Relaxed structures from a DFT study of these cases:
- the reaction Ru(dmbd)(CO)3 → Ru(dmbd)(CO)2* + CO (Ru(dmbd)(CO)3 = tricarbonyl(2,3-dimethylbutadiene)ruthenium) on β-Si3N4(0001) with 6.0 OH and 6.0 NH per nm²
- the reaction O-H* + Ru(dmbd)(CO)3 → O-Ru(CO)3(dmbd·H)* (Ru(dmbd)(CO)3 = tricarbonyl(2,3-dimethylbutadiene)ruthenium) on β-Si3N4(0001) with 6.0 OH and 6.0 NH per nm²
- tricarbonyl(2,3-dimethylbutadiene)ruthenium adsorbed on β-Si3N4(0001) with 6.0 OH and 6.0 NH per nm²

They can include metastable forms and reference structures, such as a clean host or a free molecule. Learned potentials proposed many of the starting structures, and made any amorphous part.

A slab (C9H46N60O12RuSi45), relaxed in r2SCAN+rVV10 with the first 60 atoms held:
173
Lattice="13.1581 0 0 -6.5791 11.3953 0 0 0 30" pbc="T T F"
H 10.907 0.976 6
H 6.859 1.361 6
H 1.971 1.461 6
H 4.328 4.775 6
H 0.28 5.159 6
H 8.55 5.26 6
H -2.251 8.573 6
H 6.859 8.958 6
H 1.971 9.058 6
H 4.546 1.866 6.36
H -0.657 2.727 6.36
H 9.268 3.005 6.359
H -2.033 5.664 6.36
H 5.922 6.525 6.36
H 2.69 6.803 6.359
H 4.546 9.463 6.36
H -0.657 10.323 6.36
H -3.89 10.602 6.359
N 8.772 0 7.197
Si 10.487 0.212 7.197
Si 7.731 1.378 7.197
Si 1.52 2.207 7.197
N -0.203 2.392 7.197
N 4.609 2.426 7.197
N 8.752 2.779 7.197
N 2.193 3.798 7.197
Si 3.908 4.011 7.197
Si 1.152 5.177 7.197
Si 8.099 6.006 7.197
N -1.97 6.225 7.197
N 6.376 6.19 7.197
N 2.173 6.577 7.197
N -4.386 7.597 7.197
Si -2.672 7.809 7.197
Si 7.731 8.975 7.197
Si 1.52 9.804 7.197
N -0.203 9.989 7.197
N 4.609 10.023 7.197
N -4.406 10.375 7.197
N 4.386 0 8.649
N 10.985 1.02 8.649
N 1.97 1.372 8.649
N 6.782 1.406 8.649
Si 5.059 1.591 8.649
Si -1.152 2.42 8.649
Si 9.251 3.586 8.649
N -2.193 3.798 8.649
N 4.406 4.818 8.649
N 0.203 5.205 8.649
N 8.549 5.171 8.649
Si -1.52 5.39 8.649
Si 5.427 6.218 8.649
Si 2.672 7.384 8.649
N 4.386 7.597 8.649
N -2.173 8.617 8.649
N 1.97 8.969 8.649
N 6.782 9.003 8.649
Si 5.059 9.188 8.649
Si -1.152 10.017 8.649
Si -3.908 11.183 8.649
N 8.771 0 10.119
Si 10.491 0.199 10.097
Si 7.739 1.391 10.099
Si 1.504 2.21 10.098
N -0.221 2.397 10.101
N 4.611 2.407 10.1
N 8.765 2.791 10.1
N 2.192 3.799 10.122
Si 3.913 3.997 10.098
Si 1.161 5.191 10.097
Si 8.085 6.007 10.098
N -1.965 6.206 10.101
N 6.359 6.194 10.098
N 2.188 6.59 10.099
N -4.384 7.595 10.114
Si -2.665 7.795 10.098
Si 7.741 8.985 10.098
Si 1.503 9.807 10.099
N -0.223 9.996 10.101
N 4.617 10.008 10.099
N -4.394 10.389 10.102
N 10.986 1 11.546
N 4.416 4.795 11.548
N 0.221 5.23 11.55
N 8.521 5.172 11.549
N 1.939 8.973 11.549
N 6.803 9.015 11.549
N 1.941 1.379 11.551
N 6.797 1.429 11.55
Si 5.077 1.585 11.564
Si -1.167 2.403 11.564
Si 9.243 3.602 11.566
Si -1.502 5.384 11.565
Si 5.414 6.207 11.56
Si 2.672 7.41 11.559
N -2.161 8.588 11.55
Si 5.084 9.19 11.566
Si -1.166 10.001 11.566
Si -3.92 11.201 11.569
N -2.193 3.797 11.662
N 4.39 7.602 11.656
N -2.198 11.393 11.669
Si 10.463 0.219 13.01
Si 7.73 1.362 13.018
Si 1.536 2.223 13.016
N -0.168 2.418 12.973
N 4.566 2.446 12.969
N 8.756 2.736 12.973
Si 3.893 4.023 13.014
Si 1.16 5.17 13.008
Si 8.11 6.014 13.013
N -2.008 6.235 12.978
N 6.407 6.218 12.967
N 2.193 6.536 12.963
Si -2.688 7.812 13.015
Si 7.73 8.948 13.016
Si 1.539 9.812 13.02
N -0.168 10.014 12.971
N 4.576 10.058 12.952
N -4.418 10.335 12.98
N 8.765 0 13.144
N 2.193 3.805 13.149
N -4.383 7.591 13.12
H 4.099 1.825 13.629
H 9.52 2.658 13.644
H -0.485 3.123 13.639
H -2.476 5.613 13.64
H 2.964 6.444 13.623
H 6.098 6.926 13.632
H -3.649 10.245 13.644
H -0.471 10.73 13.631
H 4.247 9.443 13.691
H 11.826 1.396 14.246
H 6.02 1.965 14.243
H -0.577 5.752 14.204
H 1.867 8.029 14.237
H -1.319 9.001 14.237
H 1.858 0.46 14.28
O 10.908 1.088 14.317
O 6.746 1.325 14.321
O 2.082 1.403 14.319
H 8.464 4.254 14.284
O 4.349 4.886 14.324
O 0.19 5.162 14.319
H 5.266 5.197 14.25
O 8.62 5.209 14.332
O -2.234 8.684 14.319
O 6.78 8.841 14.339
O 2.046 8.979 14.327
H 6.288 9.63 14.589
O -2.167 3.889 15.553
H 1.552 3.82 15.961
O 6.608 11.231 16.1
C -1.505 3.361 16.33
C -0.166 0.816 16.67
H 0.551 5.804 16.749
C 1.498 3.343 16.931
H 2.272 2.606 17.106
Ru -0.412 2.454 17.601
C 0.696 5.595 17.809
C 0.986 4.138 18.008
H 1.556 6.184 18.146
H -0.179 5.939 18.359
C 11.239 1.994 18.688
H 1.921 1.672 18.813
C 0.999 2.044 19.243
C 0.713 3.453 19.229
O 10.372 1.714 19.382
H 0.661 1.492 20.113
H -0.571 4.93 20.166
C 0.12 4.131 20.427
H 0.921 4.567 21.033
H -0.406 3.41 21.053

A slab (C9H46N60O12RuSi45), relaxed in r2SCAN+rVV10 with the first 60 atoms held:
173
Lattice="13.1581 0 0 -6.5791 11.3953 0 0 0 30" pbc="T T F"
H 10.907 0.976 6
H 6.859 1.361 6
H 1.971 1.461 6
H 4.328 4.775 6
H 0.28 5.159 6
H 8.55 5.26 6
H -2.251 8.573 6
H 6.859 8.958 6
H 1.971 9.058 6
H 4.546 1.866 6.36
H -0.657 2.727 6.36
H 9.268 3.005 6.359
H -2.033 5.664 6.36
H 5.922 6.525 6.36
H 2.69 6.803 6.359
H 4.546 9.463 6.36
H -0.657 10.323 6.36
H -3.89 10.602 6.359
N 8.772 0 7.197
Si 10.487 0.212 7.197
Si 7.731 1.378 7.197
Si 1.52 2.207 7.197
N -0.203 2.392 7.197
N 4.609 2.426 7.197
N 8.752 2.779 7.197
N 2.193 3.798 7.197
Si 3.908 4.011 7.197
Si 1.152 5.177 7.197
Si 8.099 6.006 7.197
N -1.97 6.225 7.197
N 6.376 6.19 7.197
N 2.173 6.577 7.197
N -4.386 7.597 7.197
Si -2.672 7.809 7.197
Si 7.731 8.975 7.197
Si 1.52 9.804 7.197
N -0.203 9.989 7.197
N 4.609 10.023 7.197
N -4.406 10.375 7.197
N 4.386 0 8.649
N 10.985 1.02 8.649
N 1.97 1.372 8.649
N 6.782 1.406 8.649
Si 5.059 1.591 8.649
Si -1.152 2.42 8.649
Si 9.251 3.586 8.649
N -2.193 3.798 8.649
N 4.406 4.818 8.649
N 0.203 5.205 8.649
N 8.549 5.171 8.649
Si -1.52 5.39 8.649
Si 5.427 6.218 8.649
Si 2.672 7.384 8.649
N 4.386 7.597 8.649
N -2.173 8.617 8.649
N 1.97 8.969 8.649
N 6.782 9.003 8.649
Si 5.059 9.188 8.649
Si -1.152 10.017 8.649
Si -3.908 11.183 8.649
N 8.771 0 10.124
Si 10.492 0.197 10.096
Si 7.739 1.392 10.098
Si 1.512 2.208 10.119
N -0.216 2.393 10.1
N 4.614 2.412 10.095
N 8.767 2.791 10.099
N 2.194 3.802 10.122
Si 3.913 3.997 10.094
Si 1.16 5.189 10.097
Si 8.085 6.009 10.096
N -1.965 6.21 10.098
N 6.359 6.19 10.097
N 2.182 6.591 10.099
N -4.384 7.596 10.117
Si -2.666 7.798 10.102
Si 7.737 8.983 10.097
Si 1.499 9.806 10.098
N -0.225 9.994 10.103
N 4.61 10.003 10.097
N -4.4 10.39 10.104
N 11.001 0.987 11.548
N 4.421 4.789 11.544
N 8.521 5.174 11.549
N 6.788 8.974 11.537
N 4.38 0.007 11.641
N 1.953 1.4 11.589
N 6.799 1.439 11.551
Si 5.073 1.584 11.555
Si -1.16 2.403 11.559
Si 9.25 3.607 11.558
N 0.219 5.233 11.551
Si -1.504 5.388 11.56
Si 5.415 6.203 11.557
Si 2.659 7.406 11.56
N -2.171 8.596 11.558
N 1.932 8.974 11.554
Si 5.078 9.169 11.551
Si -1.18 10.009 11.564
Si -3.929 11.21 11.569
N -2.189 3.797 11.652
N 4.378 7.588 11.655
N -4.462 10.358 12.939
Si 10.468 0.204 13.006
Si 7.738 1.369 13.013
N -0.18 2.441 12.98
N 4.554 2.431 12.969
N 8.778 2.733 12.965
Si 3.889 4.016 13.004
Si 1.156 5.167 13.011
Si 8.118 6.023 13.012
N -2.027 6.239 12.959
N 6.411 6.221 12.968
N 2.181 6.542 12.974
Si -2.691 7.831 13.034
Si 7.73 8.971 13.009
Si 1.521 9.818 13.018
N -0.18 10.03 12.971
N 4.55 10.017 12.956
Si 1.532 2.2 13.097
N -4.391 7.606 13.148
N 8.768 0.001 13.155
N 2.192 3.812 13.16
H 4.036 1.806 13.59
H 9.552 2.636 13.622
H -0.488 3.206 13.578
H -2.49 5.617 13.622
H 2.962 6.439 13.622
H 6.114 6.953 13.614
H 4.072 9.394 13.607
H -0.498 10.735 13.635
H -4.419 10.969 13.755
H 11.865 1.423 14.108
H 6 1.99 14.147
H 5.311 5.212 14.143
H 8.458 4.234 14.225
H -0.572 5.768 14.218
H 1.865 8.028 14.222
H -1.276 8.962 14.241
H 5.988 9.561 14.176
O 10.977 1.056 14.298
O 6.748 1.384 14.311
O 4.406 4.879 14.29
O 0.171 5.146 14.319
O 8.632 5.185 14.317
O 6.735 8.95 14.309
O 2.034 8.98 14.323
O 1.998 1.388 14.403
O -2.17 8.606 14.364
H -3.107 10.867 15.216
H 4.587 0.848 15.344
H -5.245 10.843 15.584
C 4.083 0.056 15.893
C -0.23 2.584 16.077
O -1.259 3.073 16.115
C 2.374 3.643 16.347
H -1.708 10.786 16.268
Ru 1.539 1.892 16.448
O 2.75 4.702 16.523
C -5.464 11.091 16.61
H 6.752 10.711 16.985
C 3.351 0.594 17.091
C -4.438 11.366 17.535
H 5.017 1.833 17.603
C 4.302 1.181 18.107
C 1.156 2.376 18.192
H 4.883 0.388 18.593
H 3.81 1.764 18.884
C -4.712 11.129 18.995
O 0.899 2.749 19.246
H -4.324 10.132 19.222
H -5.78 11.125 19.213
H 2.366 0.432 19.661

A slab (C8H46N60O11RuSi45), relaxed in r2SCAN+rVV10 with the first 60 atoms held:
171
Lattice="13.1581 0 0 -6.5791 11.3953 0 0 0 30" pbc="T T F"
H 10.907 0.976 6
H 6.859 1.361 6
H 1.971 1.461 6
H 4.328 4.775 6
H 0.28 5.159 6
H 8.55 5.26 6
H -2.251 8.573 6
H 6.859 8.958 6
H 1.971 9.058 6
H 4.546 1.866 6.36
H -0.657 2.727 6.36
H 9.269 3.005 6.359
H -2.033 5.664 6.36
H 5.922 6.525 6.36
H 2.689 6.803 6.359
H 4.546 9.463 6.36
H -0.657 10.323 6.36
H -3.89 10.602 6.359
N 8.772 0 7.197
Si 10.487 0.212 7.197
Si 7.731 1.379 7.197
Si 1.52 2.207 7.197
N -0.203 2.392 7.197
N 4.609 2.426 7.197
N 8.752 2.779 7.197
N 2.193 3.798 7.197
Si 3.908 4.011 7.197
Si 1.152 5.177 7.197
Si 8.099 6.006 7.197
N -1.97 6.225 7.197
N 6.376 6.191 7.197
N 2.173 6.577 7.197
N -4.386 7.597 7.197
Si -2.672 7.809 7.197
Si 7.731 8.975 7.197
Si 1.52 9.804 7.197
N -0.203 9.989 7.197
N 4.609 10.023 7.197
N -4.406 10.375 7.197
N 4.386 0 8.649
N 10.985 1.02 8.649
N 1.97 1.372 8.649
N 6.783 1.406 8.649
Si 5.059 1.591 8.649
Si -1.152 2.42 8.649
Si 9.251 3.586 8.649
N -2.193 3.799 8.649
N 4.406 4.818 8.649
N 0.203 5.205 8.649
N 8.549 5.171 8.649
Si -1.52 5.389 8.649
Si 5.427 6.218 8.649
Si 2.672 7.384 8.649
N 4.386 7.597 8.649
N -2.173 8.617 8.649
N 1.97 8.969 8.649
N 6.782 9.003 8.649
Si 5.059 9.188 8.649
Si -1.152 10.017 8.649
Si -3.908 11.183 8.649
Si 10.493 0.197 10.094
Si 7.741 1.387 10.098
Si 1.505 2.208 10.096
N -0.22 2.398 10.099
N 4.617 2.411 10.102
N 8.765 2.79 10.101
N 2.19 3.796 10.121
Si 3.911 3.997 10.095
Si 1.16 5.189 10.098
Si 8.083 6.009 10.096
N -1.966 6.209 10.1
N 6.357 6.195 10.1
N 2.183 6.59 10.099
N -4.388 7.598 10.116
Si -2.667 7.799 10.099
Si 7.74 8.99 10.099
Si 1.504 9.806 10.097
N -0.221 9.993 10.101
N 4.614 10.005 10.099
N -4.389 10.389 10.103
N 2.195 11.394 10.112
N 11.002 0.993 11.543
N 4.392 4.809 11.538
N 0.216 5.224 11.549
N 8.526 5.176 11.546
N 1.945 8.973 11.545
N 1.943 1.374 11.552
N 6.806 1.416 11.552
Si 5.088 1.599 11.573
Si -1.165 2.406 11.559
Si 9.239 3.604 11.565
Si -1.505 5.386 11.562
Si 5.41 6.202 11.563
Si 2.663 7.404 11.561
N -2.169 8.598 11.551
N 6.8 9.034 11.55
Si 5.079 9.183 11.563
Si -1.16 10.005 11.571
Si -3.902 11.202 11.565
N 4.393 0.007 11.669
N 10.963 3.797 11.666
N 4.384 7.598 11.663
N 4.587 2.487 12.948
Si 10.472 0.218 13.005
Si 7.736 1.354 13.018
Si 1.544 2.229 13.004
N -0.164 2.422 12.968
N 8.75 2.74 12.977
Si 3.885 4.036 13.008
Si 1.144 5.166 13.017
Si 8.112 6.021 13.009
N -2.008 6.244 12.972
N 6.413 6.208 12.959
N 2.167 6.539 12.968
Si -2.691 7.818 13.013
Si 7.729 8.96 13.019
Si 1.537 9.813 13.013
N -0.162 10.004 12.969
N 4.575 10.039 12.973
N -4.4 10.345 12.985
N 8.768 7.601 13.123
N 2.202 11.39 13.116
N 2.184 3.804 13.155
H 9.525 2.641 13.633
H -0.464 3.15 13.618
H -2.487 5.627 13.628
H 2.938 6.445 13.629
H 4.09 9.421 13.625
H -3.622 10.227 13.639
H 4.393 1.889 13.75
H 6.082 6.876 13.653
H -0.505 10.634 13.693
H 1.883 0.376 14.105
H 11.842 1.443 14.169
H 8.459 4.251 14.246
H -0.572 5.751 14.241
H 6.007 9.55 14.222
O 10.938 1.103 14.297
O 2.017 1.332 14.307
O 6.808 1.267 14.35
O 4.265 4.955 14.303
O 0.163 5.12 14.325
O 8.649 5.201 14.316
H 1.873 8.048 14.263
O -2.311 8.663 14.347
O 6.75 8.931 14.323
O 2.079 8.994 14.318
H 5.209 5.13 14.404
H -1.397 8.94 14.473
H 6.427 2.072 14.713
C -2.143 11.301 16.098
H -0.558 1.379 16.15
C 4.572 2.556 16.151
H 0.221 2.981 16.155
O 5.528 3.216 16.193
O -1.302 10.514 16.197
Ru 3.209 1.303 16.33
H -5.724 10.942 16.432
C -0.01 2.098 16.755
C 1.518 0.085 17.102
C 1.212 1.462 17.348
H 1.442 4.217 17.515
H -0.681 2.422 17.557
H -4.632 10.864 17.883
C 2.181 2.245 18.025
C 2.001 3.707 18.299
C 3.383 1.525 18.414
H 2.969 4.197 18.404
H 4.193 2.131 18.808
H 3.289 0.571 18.925
H 1.459 3.848 19.24

A slab (C8H46N60O11RuSi45), relaxed in r2SCAN+rVV10 with the first 60 atoms held:
171
Lattice="13.1581 0 0 -6.5791 11.3953 0 0 0 30" pbc="T T F"
H 10.907 0.976 6
H 6.859 1.361 6
H 1.971 1.461 6
H 4.328 4.775 6
H 0.28 5.159 6
H 8.55 5.26 6
H -2.251 8.573 6
H 6.859 8.958 6
H 1.971 9.058 6
H 4.546 1.866 6.36
H -0.657 2.727 6.36
H 9.268 3.005 6.359
H -2.033 5.664 6.36
H 5.922 6.525 6.36
H 2.69 6.803 6.359
H 4.546 9.463 6.36
H -0.657 10.323 6.36
H -3.89 10.602 6.359
N 8.772 0 7.197
Si 10.487 0.212 7.197
Si 7.731 1.378 7.197
Si 1.52 2.207 7.197
N -0.203 2.392 7.197
N 4.609 2.426 7.197
N 8.752 2.779 7.197
N 2.193 3.798 7.197
Si 3.908 4.011 7.197
Si 1.152 5.177 7.197
Si 8.099 6.006 7.197
N -1.97 6.225 7.197
N 6.376 6.19 7.197
N 2.173 6.577 7.197
N -4.386 7.597 7.197
Si -2.672 7.809 7.197
Si 7.731 8.975 7.197
Si 1.52 9.804 7.197
N -0.203 9.989 7.197
N 4.609 10.023 7.197
N -4.406 10.375 7.197
N 4.386 0 8.649
N 10.985 1.02 8.649
N 1.97 1.372 8.649
N 6.782 1.406 8.649
Si 5.059 1.591 8.649
Si -1.152 2.42 8.649
Si 9.251 3.586 8.649
N -2.193 3.798 8.649
N 4.406 4.818 8.649
N 0.203 5.205 8.649
N 8.549 5.171 8.649
Si -1.52 5.39 8.649
Si 5.427 6.218 8.649
Si 2.672 7.384 8.649
N 4.386 7.597 8.649
N -2.173 8.617 8.649
N 1.97 8.969 8.649
N 6.782 9.003 8.649
Si 5.059 9.188 8.649
Si -1.152 10.017 8.649
Si -3.908 11.183 8.649
N 8.775 0 10.12
Si 10.495 0.197 10.097
Si 7.74 1.388 10.1
Si 1.505 2.207 10.098
N -0.22 2.396 10.099
N 4.616 2.412 10.103
N 8.765 2.79 10.099
N 2.188 3.796 10.118
Si 3.909 3.999 10.095
Si 1.16 5.189 10.098
Si 8.082 6.009 10.097
N -1.967 6.208 10.1
N 6.357 6.193 10.1
N 2.182 6.592 10.099
N 8.77 7.598 10.116
Si -2.669 7.797 10.098
Si 7.74 8.99 10.099
Si 1.506 9.806 10.097
N -0.219 9.991 10.098
N 4.615 10.005 10.1
N -4.389 10.39 10.104
N 11.003 0.993 11.547
N 4.377 4.819 11.535
N 0.217 5.228 11.55
N 8.531 5.177 11.544
N 1.953 8.976 11.545
N 1.947 1.374 11.552
N 6.804 1.412 11.556
Si 5.083 1.599 11.575
Si -1.16 2.406 11.562
Si 9.244 3.605 11.561
Si -1.503 5.386 11.562
Si 5.409 6.201 11.563
Si 2.666 7.403 11.562
N -2.171 8.595 11.551
N 6.801 9.034 11.551
Si 5.081 9.184 11.564
Si -1.162 10.001 11.563
Si -3.9 11.201 11.567
N 4.395 0.003 11.663
N -2.191 3.797 11.664
N 4.386 7.6 11.664
N 4.592 2.496 12.937
Si 10.476 0.221 13.01
Si 7.736 1.357 13.011
Si 1.555 2.23 13.008
N -0.157 2.421 12.969
N 8.76 2.731 12.964
Si 3.89 4.035 13.008
Si 1.146 5.167 13.017
Si 8.111 6.017 13.008
N -2.009 6.242 12.972
N 6.416 6.202 12.952
N 2.168 6.543 12.972
Si -2.69 7.817 13.015
Si 7.731 8.957 13.02
Si 1.538 9.81 13.011
N -0.159 9.993 12.956
N 4.575 10.04 12.975
N -4.399 10.342 12.984
N 2.187 3.808 13.149
N 8.77 7.598 13.129
N 2.202 11.391 13.148
H 9.529 2.651 13.629
H -0.454 3.152 13.617
H -2.487 5.623 13.627
H 2.939 6.45 13.633
H 4.094 9.42 13.626
H -3.628 10.24 13.648
H 6.064 6.83 13.671
H -0.525 10.606 13.681
H 4.632 1.971 13.808
H 1.873 0.379 14.11
H 11.841 1.449 14.186
H -0.572 5.748 14.24
H 6.007 9.551 14.217
O 10.937 1.105 14.304
O 2.014 1.332 14.316
O 6.73 1.367 14.302
H 8.413 4.253 14.269
O 4.268 4.941 14.312
O 0.164 5.119 14.324
O 8.641 5.195 14.317
H 1.868 8.047 14.266
O 6.75 8.933 14.324
O 2.069 8.995 14.324
O -2.298 8.659 14.351
H 5.209 5.034 14.494
H -1.38 8.93 14.464
H 7.034 0.899 15.085
O -1.042 10.662 15.984
C -1.976 11.36 15.954
H -0.493 0.933 16.116
Ru 3.254 1.189 16.309
H 0.131 2.591 16.272
C 4.469 2.62 16.295
H -5.51 10.614 16.258
O 5.294 3.398 16.508
C -0.019 1.642 16.792
C -4.892 11.154 16.97
C 1.258 1.073 17.337
H -0.721 1.83 17.609
H -4.402 10.514 17.694
H 1.228 3.811 17.767
C 2.154 1.878 18.082
C 3.42 1.236 18.405
C 1.845 3.284 18.495
H 2.765 3.851 18.637
H 3.413 0.236 18.832
H 4.175 1.875 18.852
H 1.308 3.286 19.449

A slab (C9H46N60O12RuSi45), relaxed in r2SCAN+rVV10 with the first 60 atoms held:
173
Lattice="13.1581 0 0 -6.5791 11.3953 0 0 0 30" pbc="T T F"
H 10.907 0.976 6
H 6.859 1.361 6
H 1.971 1.461 6
H 4.328 4.775 6
H 0.28 5.159 6
H 8.55 5.26 6
H -2.251 8.573 6
H 6.859 8.958 6
H 1.971 9.058 6
H 4.546 1.866 6.36
H -0.657 2.727 6.36
H 9.269 3.005 6.359
H -2.033 5.664 6.36
H 5.922 6.525 6.36
H 2.689 6.803 6.359
H 4.546 9.463 6.36
H -0.657 10.323 6.36
H -3.89 10.602 6.359
N 8.772 0 7.197
Si 10.487 0.212 7.197
Si 7.731 1.379 7.197
Si 1.52 2.207 7.197
N -0.203 2.392 7.197
N 4.609 2.426 7.197
N 8.752 2.779 7.197
N 2.193 3.798 7.197
Si 3.908 4.011 7.197
Si 1.152 5.177 7.197
Si 8.099 6.006 7.197
N -1.97 6.225 7.197
N 6.376 6.191 7.197
N 2.173 6.577 7.197
N -4.386 7.597 7.197
Si -2.672 7.809 7.197
Si 7.731 8.975 7.197
Si 1.52 9.804 7.197
N -0.203 9.989 7.197
N 4.609 10.023 7.197
N -4.406 10.375 7.197
N 4.386 0 8.649
N 10.985 1.02 8.649
N 1.97 1.372 8.649
N 6.783 1.406 8.649
Si 5.059 1.591 8.649
Si -1.152 2.42 8.649
Si 9.251 3.586 8.649
N -2.193 3.799 8.649
N 4.406 4.818 8.649
N 0.203 5.205 8.649
N 8.549 5.171 8.649
Si -1.52 5.389 8.649
Si 5.427 6.218 8.649
Si 2.672 7.384 8.649
N 4.386 7.597 8.649
N -2.173 8.617 8.649
N 1.97 8.969 8.649
N 6.782 9.003 8.649
Si 5.059 9.188 8.649
Si -1.152 10.017 8.649
Si -3.908 11.183 8.649
N 8.77 -0.001 10.115
Si 10.49 0.199 10.098
Si 7.738 1.39 10.098
Si 1.505 2.21 10.097
N -0.221 2.394 10.099
N 4.614 2.409 10.1
N 8.764 2.791 10.099
N 2.193 3.8 10.119
Si 3.913 3.997 10.099
Si 1.162 5.19 10.099
Si 8.084 6.008 10.097
N -1.966 6.205 10.099
N 6.358 6.197 10.1
N 2.189 6.59 10.1
N -4.385 7.596 10.121
Si -2.664 7.794 10.096
Si 7.741 8.988 10.097
Si 1.504 9.806 10.097
N -0.222 9.995 10.1
N 4.615 10.007 10.102
N -4.392 10.388 10.101
N 10.985 0.997 11.549
N 1.951 1.381 11.546
N 6.797 1.432 11.549
N 0.222 5.229 11.55
N 8.523 5.173 11.548
N -2.16 8.59 11.546
N 1.94 8.973 11.549
N 6.802 9.023 11.549
Si 5.077 1.589 11.566
Si -1.162 2.398 11.566
Si 9.248 3.602 11.561
N 4.417 4.794 11.55
Si -1.498 5.378 11.56
Si 5.413 6.206 11.562
Si 2.664 7.405 11.565
Si 5.081 9.19 11.568
Si -1.165 10.004 11.564
Si -3.914 11.205 11.564
N 4.385 0 11.661
N -2.191 3.794 11.659
N 4.387 7.602 11.668
Si 10.465 0.227 13.016
Si 7.731 1.364 13.015
Si 1.539 2.224 13.012
N -0.156 2.404 12.953
N 4.568 2.444 12.973
N 8.759 2.739 12.97
Si 3.893 4.021 13.02
Si 1.148 5.157 13.021
Si 8.116 6.013 13.012
N -2.014 6.233 12.964
N 6.413 6.218 12.968
N 2.177 6.534 12.971
Si -2.682 7.811 13.007
Si 7.737 8.953 13.011
Si 1.533 9.818 13.014
N -0.173 10.019 12.974
N 4.581 10.054 12.977
N -4.401 10.332 12.972
N 8.767 0.002 13.123
N 2.196 3.804 13.147
N -4.381 7.593 13.149
H 4.117 1.822 13.644
H 9.528 2.65 13.634
H -2.476 5.611 13.627
H 2.948 6.439 13.631
H 6.111 6.938 13.624
H 4.125 9.433 13.645
H -3.629 10.246 13.634
H -0.479 10.732 13.639
H -0.523 3 13.69
H 1.88 0.45 14.231
H 5.273 5.204 14.234
H -0.557 5.769 14.241
H 1.873 8.039 14.238
H -1.315 9.031 14.202
O 10.853 1.098 14.341
O 6.774 1.319 14.331
O 2.069 1.399 14.315
H 6.027 1.935 14.286
H 8.447 4.238 14.25
O 4.357 4.894 14.32
O 0.173 5.135 14.329
O 8.631 5.189 14.327
O -2.213 8.671 14.307
O 6.754 8.885 14.314
O 2.06 8.989 14.318
H 6.062 9.563 14.292
H 11.787 1.139 14.572
O -2.203 11.264 15.643
O 6.497 11.345 16.019
H -3.526 7.158 16.198
H 7.569 7.319 16.312
C -2.991 10.904 16.4
C -5.752 10.981 16.626
H -1.985 7.734 16.837
C -2.965 7.346 17.111
H 6.196 7.998 17.19
C 7.168 7.517 17.303
H -2.813 6.386 17.616
Ru -4.296 10.398 17.699
H 7.004 6.556 17.802
C -3.661 8.28 18.05
C 8.079 8.355 18.147
H -1.849 9.227 18.715
C 2.439 0.55 18.809
C -2.916 9.171 18.899
C 7.556 9.304 19.093
H 6.485 9.47 19.065
O 2.523 1.443 19.519
H -3.188 9.28 19.943
H -5.172 9.372 20.085
